Relaxed crystal structures

GaSbO4 (Cmmm), relaxed in LDA:
{"group": "Cmmm", "cell": {"a": 6.332, "b": 6.544, "c": 3.056}, "sites": [["Sb", "2a", 0, 0, 0], ["Ga", "2c", 0.5, 0, 0.5], ["O", "4g", 0.3077, 0, 0], ["O", "4j", 0, 0.1962, 0.5]]}
